Relaxed point defects in NiCaO2 (R-3m)

Each is one defect in a periodic cell, named by the atoms that it adds and removes. Nearby atoms may have rearranged, and its site needn't be the most stable one. Unless it was free, the lattice is the bulk crystal's, which may come from another functional.

One Ni vacancy (Ca24Ni23O48, net moment 4 μB), relaxed in r2SCAN+U:
95
Lattice="0 11.0852 0 -9.6 -5.5426 0 -12.8001 -9.2376 10.0429" pbc="T T T"
Ni -4.8 -2.771 0
Ni -3.231 0.002 0.001
Ni -7.986 2.758 0.033
Ni -4.8 2.771 0
Ni -3.188 5.544 0.001
Ni 0 5.543 0
Ni -1.62 8.303 0.036
O -7.742 -4.614 1.063
O -9.601 -1.853 1.105
O -3.24 -1.902 1.146
O -6.379 -1.844 1.12
O -7.98 0.888 1.122
O -4.725 0.872 1.059
O -1.857 0.93 1.066
O -6.36 3.644 1.142
O -3.218 3.704 1.119
O -4.871 6.414 1.056
O -1.626 6.433 1.123
O -9.606 3.512 1.168
Ca -9.599 -3.795 2.283
Ca -11.178 -6.494 2.405
Ca -8.031 4.589 2.396
Ca -11.197 -0.957 2.522
Ca -8.001 -0.964 2.513
Ca -4.781 -0.941 2.542
Ca -12.796 1.822 2.538
Ca -6.403 1.821 2.521
Ca -4.814 4.607 2.543
Ca -12.822 -3.675 2.573
Ca -6.37 -3.688 2.569
Ca -9.607 1.788 2.553
O -9.604 -5.545 3.823
O -14.37 -8.317 3.938
O -12.788 -5.55 3.908
O -14.43 -2.763 3.928
O -11.15 -2.807 3.859
O -8.037 -2.822 3.853
O -12.803 -0.006 3.922
O -9.599 -0.049 3.932
O -6.393 -0.012 3.904
O -11.22 2.762 3.909
O -7.992 2.756 3.892
O -6.416 5.523 3.907
Ni -15.973 -7.394 5.041
Ni -12.781 -7.387 5.045
Ni -14.399 -4.611 5.029
Ni -11.18 -4.619 4.972
Ni -8.019 -4.628 4.964
Ni -9.592 -1.89 4.976
Ni -8.001 0.916 5.014
Ni -9.62 3.692 4.998
Ni -6.427 3.699 5.002
Ni -12.808 -1.805 5.067
Ni -14.381 0.933 5.079
Ni -11.22 0.924 5.071
O -15.984 -9.218 6.136
O -11.18 -6.457 6.134
O -16.007 -3.683 6.139
O -9.597 -3.689 6.121
O -12.801 -3.646 6.111
O -7.971 -0.932 6.114
O -9.612 1.855 6.135
O -8.03 4.622 6.105
O -14.408 -6.452 6.151
O -14.363 -0.874 6.19
O -11.25 -0.888 6.184
O -12.796 1.85 6.22
Ca -17.586 -8.302 7.5
Ca -15.997 -5.516 7.522
Ca -12.793 -5.483 7.49
Ca -9.604 -5.517 7.505
Ca -17.619 -2.754 7.501
Ca -14.4 -2.731 7.53
Ca -11.203 -2.738 7.521
Ca -16.031 -0.007 7.474
Ca -9.578 -0.02 7.47
Ca -14.369 -8.284 7.647
Ca -11.222 2.799 7.638
Ca -12.801 0.1 7.76
O -20.774 -10.128 8.92
O -19.182 -7.4 8.924
O -16.04 -7.339 8.901
O -12.794 -7.207 8.875
O -14.42 -4.583 8.921
O -16.021 -1.851 8.923
O -19.16 -1.793 8.897
O -12.799 -1.842 8.938
O -17.529 -10.109 8.987
O -20.544 -4.625 8.977
O -17.675 -4.567 8.984
O -14.658 0.919 8.98
Ni -20.781 -11.998 10.007
Ni -19.212 -9.239 10.042
Ni -14.414 -6.453 10.01
Ni -19.17 -3.697 10.041
